Relaxed structures from a DFT study of the gas-phase abstraction TiI4 + H → TiI3 + HI

They can include metastable forms and fragments. Learned potentials proposed many of the starting structures.

The products' complex (1 H, 4 I and 1 Ti atoms, doublet), relaxed in ωB97X-D3(BJ):
6
pbc="F F F"
Ti 0.135 -0.385 -0.699
I 0.122 0.521 1.881
I -2.156 -1.418 -1.065
I 1.989 -1.988 0.123
I 0.916 1.59 -2.092
H -1.007 1.68 1.852
